Relaxed crystal structures

MgCoBO4 (Imma), relaxed in r2SCAN+U:
{"group": "Imma", "cell": {"a": 5.339, "b": 5.404, "c": 7.589}, "sites": [["Mg", "4c", 0.25, 0.25, 0.25], ["Co", "4a", 0, 0, 0], ["B", "4e", 0, 0.25, 0.6441], ["O", "8h", 0, 0.0225, 0.7462], ["O", "8i", 0.24, 0.25, 0.5132]]}
